Relaxed crystal structures

Mo2Co21B6 (Fm-3m), relaxed in r2SCAN:
{"group": "Fm-3m", "cell": {"a": 10.407}, "sites": [["Mo", "8c", 0.25, 0.25, 0.25], ["Co", "4a", 0, 0, 0], ["Co", "32f", 0.3819, 0.3819, 0.3819], ["Co", "48h", 0, 0.1712, 0.1712], ["B", "24e", 0.2749, 0, 0]]}

Ta2Co21B6 (Fm-3m), relaxed in r2SCAN:
{"group": "Fm-3m", "cell": {"a": 10.45}, "sites": [["Ta", "8c", 0.25, 0.25, 0.25], ["Co", "4a", 0, 0, 0], ["Co", "32f", 0.3836, 0.3836, 0.3836], ["Co", "48h", 0, 0.1714, 0.1714], ["B", "24e", 0.2745, 0, 0]]}

Co21Sn2B6 (Fm-3m), relaxed in PBEsol:
{"group": "Fm-3m", "cell": {"a": 10.427}, "sites": [["Co", "4a", 0, 0, 0], ["Co", "32f", 0.3851, 0.3851, 0.3851], ["Co", "48h", 0, 0.1675, 0.1675], ["Sn", "8c", 0.25, 0.25, 0.25], ["B", "24e", 0.2752, 0, 0]]}
